Relaxed structures: Cmcm TaB(010) on P-421m AgYTe2(001)

5 cells of TaB(010) on 1 of AgYTe2(001), with [201] along [100]; the film is strained by +1.1% and −2.6% in the plane and +0.6% along its normal. The learned potential PET-MAD placed the film on the substrate, for up to three pairs of terminations. DFT then relaxed up to 6 Å on each side of the interface, with the rest of the substrate held and the rest of the film rigid, and the same atoms of each slab alone.

The interface (10 Ag, 30 B, 30 Ta, 20 Te and 10 Y atoms), relaxed in r2SCAN+rVV10:
100
Lattice="7.1244 0 0 0 7.1244 0 0 0 48" pbc="T T F"
Te 2.019 1.553 6.797
Te 5.11 5.587 6.796
Y 7.122 3.567 7.656
Ag 0.001 0.004 8.158
Ag 3.559 3.57 8.15
Y 3.564 0.001 8.961
Te 5.609 2.054 9.626
Te 1.514 5.077 9.627
Te 2.12 1.442 11.493
Te 5.004 5.682 11.493
Y 0 3.562 11.88
Ag 0 0 12.817
Ag 3.562 3.562 12.817
Y 3.562 0 13.754
Te 5.682 2.12 14.141
Te 1.442 5.004 14.141
Te 2.12 1.442 16.127
Te 5.004 5.682 16.127
Y 0 3.562 16.513
Ag 0 0 17.451
Ag 3.562 3.562 17.451
Y 3.562 0 18.388
Te 5.682 2.12 18.775
Te 1.442 5.004 18.775
Te 2.12 1.442 20.76
Te 5.004 5.682 20.76
Y 0 3.562 21.147
Ag 0 0 22.084
Ag 3.562 3.562 22.084
Y 3.562 0 23.022
Te 5.691 2.115 23.366
Te 1.437 4.994 23.378
Ag 3.591 3.487 25.103
Te 1.927 1.277 25.334
Te 5.149 5.798 25.39
Y 0.002 3.538 25.698
Y 3.491 0.108 27.687
Te 5.221 2.732 28.028
Te 1.873 4.53 27.958
Ag 6.37 6.116 27.992
Ta 5.774 0.802 30.044
Ta 2.906 2.299 29.997
Ta 0.017 3.639 29.995
Ta 4.302 4.979 29.971
Ta 1.41 6.494 30.03
B 3.593 0.082 30.698
B 0.766 1.527 30.807
B 5.026 2.926 30.92
B 2.166 4.368 30.899
B 6.424 5.75 30.858
B 0.033 0.082 31.824
B 4.303 1.505 31.786
B 1.448 2.94 31.815
B 5.735 4.35 31.828
B 2.891 5.784 31.765
Ta 2.179 0.799 32.542
Ta 6.457 2.218 32.59
Ta 3.592 3.643 32.592
Ta 0.742 5.073 32.586
Ta 5.007 6.492 32.55
Ta 0.032 0.082 34.41
Ta 4.307 1.504 34.408
Ta 1.461 2.932 34.414
Ta 5.732 4.356 34.416
Ta 2.885 5.786 34.406
B 2.171 0.795 35.141
B 6.446 2.22 35.141
B 3.596 3.645 35.141
B 0.746 5.07 35.141
B 5.021 6.495 35.141
B 5.733 0.795 36.192
B 2.884 2.22 36.192
B 0.034 3.645 36.192
B 4.308 5.069 36.192
B 1.459 6.494 36.192
Ta 3.595 0.082 36.926
Ta 0.746 1.507 36.926
Ta 5.02 2.932 36.926
Ta 2.171 4.356 36.926
Ta 6.445 5.781 36.926
Ta 5.732 0.795 38.733
Ta 2.882 2.22 38.733
Ta 0.033 3.644 38.733
Ta 4.307 5.069 38.733
Ta 1.458 6.494 38.733
B 3.594 0.081 39.493
B 0.744 1.506 39.493
B 5.018 2.931 39.493
B 2.169 4.355 39.493
B 6.443 5.78 39.493
B 0.032 0.081 40.465
B 4.306 1.506 40.465
B 1.457 2.931 40.465
B 5.731 4.356 40.465
B 2.881 5.78 40.465
Ta 2.17 0.793 41.244
Ta 6.445 2.218 41.244
Ta 3.595 3.643 41.244
Ta 0.745 5.068 41.244
Ta 5.02 6.493 41.244

The strained slab of Cmcm TaB(010) alone (30 B and 30 Ta atoms), relaxed in r2SCAN+rVV10:
60
Lattice="7.1244 0 0 0 7.1244 0 0 0 25.6" pbc="T T F"
Ta 5.732 0.799 7.176
Ta 2.881 2.224 7.175
Ta 0.031 3.648 7.175
Ta 4.306 5.072 7.175
Ta 1.455 6.498 7.176
B 3.594 0.086 7.952
B 0.744 1.511 7.953
B 5.019 2.936 7.953
B 2.168 4.361 7.953
B 6.443 5.785 7.953
B 0.031 0.086 8.916
B 4.306 1.511 8.915
B 1.456 2.936 8.915
B 5.731 4.361 8.916
B 2.881 5.785 8.915
Ta 2.169 0.798 9.699
Ta 6.443 2.223 9.699
Ta 3.593 3.648 9.699
Ta 0.744 5.073 9.699
Ta 5.018 6.498 9.699
Ta 0.031 0.086 11.554
Ta 4.306 1.511 11.554
Ta 1.456 2.936 11.554
Ta 5.731 4.361 11.554
Ta 2.881 5.785 11.554
B 2.169 0.799 12.277
B 6.443 2.224 12.277
B 3.593 3.648 12.277
B 0.744 5.073 12.277
B 5.018 6.498 12.277
B 5.731 0.798 13.328
B 2.881 2.223 13.328
B 0.032 3.648 13.328
B 4.306 5.073 13.328
B 1.456 6.498 13.328
Ta 3.593 0.085 14.062
Ta 0.743 1.51 14.062
Ta 5.018 2.935 14.062
Ta 2.168 4.36 14.062
Ta 6.443 5.785 14.062
Ta 5.73 0.798 15.869
Ta 2.88 2.223 15.869
Ta 0.03 3.648 15.869
Ta 4.305 5.073 15.869
Ta 1.455 6.498 15.869
B 3.591 0.084 16.629
B 0.742 1.509 16.629
B 5.016 2.934 16.629
B 2.167 4.359 16.629
B 6.441 5.784 16.629
B 0.029 0.084 17.602
B 4.304 1.509 17.602
B 1.454 2.934 17.602
B 5.729 4.359 17.602
B 2.879 5.784 17.602
Ta 2.168 0.796 18.38
Ta 6.442 2.221 18.38
Ta 3.593 3.646 18.38
Ta 0.743 5.071 18.38
Ta 5.017 6.496 18.38

The interface (10 Ag, 30 B, 30 Ta, 20 Te and 10 Y atoms), relaxed in r2SCAN+rVV10:
100
Lattice="7.1244 0 0 0 7.1244 0 0 0 48" pbc="T T F"
Te 2.019 1.553 6.709
Te 5.11 5.587 6.708
Y 7.122 3.567 7.568
Ag 0.001 0.004 8.069
Ag 3.559 3.57 8.062
Y 3.564 0.001 8.873
Te 5.609 2.054 9.538
Te 1.514 5.077 9.539
Te 2.12 1.442 11.405
Te 5.004 5.682 11.405
Y 0 3.562 11.791
Ag 0 0 12.729
Ag 3.562 3.562 12.729
Y 3.562 0 13.666
Te 5.682 2.12 14.053
Te 1.442 5.004 14.053
Te 2.12 1.442 16.038
Te 5.004 5.682 16.038
Y 0 3.562 16.425
Ag 0 0 17.362
Ag 3.562 3.562 17.362
Y 3.562 0 18.3
Te 5.682 2.12 18.686
Te 1.442 5.004 18.686
Te 2.12 1.442 20.672
Te 5.004 5.682 20.672
Y 0 3.562 21.059
Ag 0 0 21.996
Ag 3.562 3.562 21.996
Y 3.562 0 22.934
Te 5.669 2.112 23.263
Te 1.46 5.001 23.301
Te 5.254 5.796 25.145
Te 2.187 1.421 25.443
Y 7.114 3.468 25.557
Ag 3.309 3.949 25.745
Y 3.89 6.874 27.618
Te 1.361 5.184 27.709
Ag 0.869 1.111 27.929
Te 5.267 2.53 27.861
B 2.186 0.505 29.831
B 6.463 1.909 29.824
B 0.698 4.723 29.861
B 4.972 6.176 29.868
B 3.542 3.347 29.977
Ta 5.671 4.064 30.342
Ta 2.845 5.447 30.321
Ta 7.116 6.851 30.325
Ta 4.287 1.224 30.354
Ta 1.462 2.631 30.398
Ta 2.138 0.493 32.206
Ta 6.419 1.908 32.195
Ta 0.716 4.761 32.221
Ta 4.988 6.191 32.222
Ta 3.573 3.339 32.277
B 4.278 1.191 32.907
B 1.426 2.62 32.908
B 5.709 4.05 32.898
B 2.855 5.484 32.91
B 0.005 6.899 32.895
B 0.718 1.199 34.008
B 5.005 2.615 34.019
B 2.134 4.056 34.025
B 6.418 5.477 34.015
B 3.561 6.898 34.018
Ta 5.707 0.483 34.734
Ta 2.851 1.908 34.732
Ta 0.006 3.336 34.727
Ta 4.278 4.762 34.736
Ta 1.426 6.188 34.733
Ta 0.716 1.198 36.553
Ta 4.991 2.623 36.553
Ta 2.141 4.047 36.553
Ta 6.416 5.472 36.553
Ta 3.566 6.897 36.553
B 5.704 0.486 37.27
B 2.854 1.911 37.27
B 0.004 3.335 37.27
B 4.279 4.76 37.27
B 1.429 6.185 37.27
B 2.142 0.486 38.365
B 6.417 1.911 38.365
B 3.567 3.335 38.365
B 0.717 4.76 38.365
B 4.992 6.185 38.365
Ta 4.28 1.199 39.046
Ta 1.43 2.624 39.046
Ta 5.704 4.049 39.046
Ta 2.855 5.474 39.046
Ta 0.005 6.899 39.046
Ta 2.145 0.486 40.947
Ta 6.419 1.911 40.947
Ta 3.57 3.336 40.947
Ta 0.72 4.761 40.947
Ta 4.994 6.186 40.947
B 4.282 1.198 41.331
B 1.432 2.623 41.331
B 5.707 4.048 41.331
B 2.857 5.473 41.331
B 0.007 6.898 41.331

The strained slab of Cmcm TaB(010) alone (30 B and 30 Ta atoms), relaxed in r2SCAN+rVV10:
60
Lattice="7.1244 0 0 0 7.1244 0 0 0 25.6" pbc="T T F"
B 2.15 0.471 7.047
B 6.425 1.896 7.047
B 3.575 3.321 7.047
B 0.725 4.746 7.047
B 5 6.171 7.047
Ta 4.287 1.184 7.466
Ta 1.438 2.609 7.466
Ta 5.712 4.034 7.465
Ta 2.863 5.459 7.466
Ta 0.013 6.883 7.466
Ta 2.15 0.472 9.39
Ta 6.425 1.896 9.39
Ta 3.575 3.321 9.39
Ta 0.725 4.746 9.39
Ta 5 6.171 9.39
B 4.287 1.184 10.051
B 1.438 2.609 10.051
B 5.712 4.034 10.051
B 2.862 5.459 10.051
B 0.013 6.884 10.051
B 0.725 1.184 11.174
B 5 2.609 11.174
B 2.15 4.034 11.174
B 6.425 5.459 11.174
B 3.575 6.884 11.174
Ta 5.712 0.472 11.89
Ta 2.862 1.897 11.89
Ta 0.013 3.321 11.89
Ta 4.287 4.746 11.89
Ta 1.438 6.171 11.89
Ta 0.725 1.184 13.71
Ta 5 2.609 13.71
Ta 2.15 4.034 13.71
Ta 6.425 5.459 13.71
Ta 3.575 6.884 13.71
B 5.712 0.472 14.427
B 2.863 1.897 14.427
B 0.013 3.322 14.427
B 4.288 4.747 14.427
B 1.438 6.172 14.427
B 2.151 0.472 15.522
B 6.425 1.897 15.522
B 3.576 3.322 15.522
B 0.726 4.747 15.522
B 5.001 6.172 15.522
Ta 4.288 1.186 16.203
Ta 1.438 2.611 16.203
Ta 5.713 4.036 16.203
Ta 2.863 5.461 16.203
Ta 0.013 6.886 16.203
Ta 2.153 0.473 18.104
Ta 6.428 1.897 18.104
Ta 3.578 3.322 18.104
Ta 0.728 4.747 18.104
Ta 5.003 6.172 18.104
B 4.29 1.185 18.489
B 1.44 2.61 18.489
B 5.715 4.035 18.489
B 2.865 5.46 18.489
B 0.016 6.884 18.489
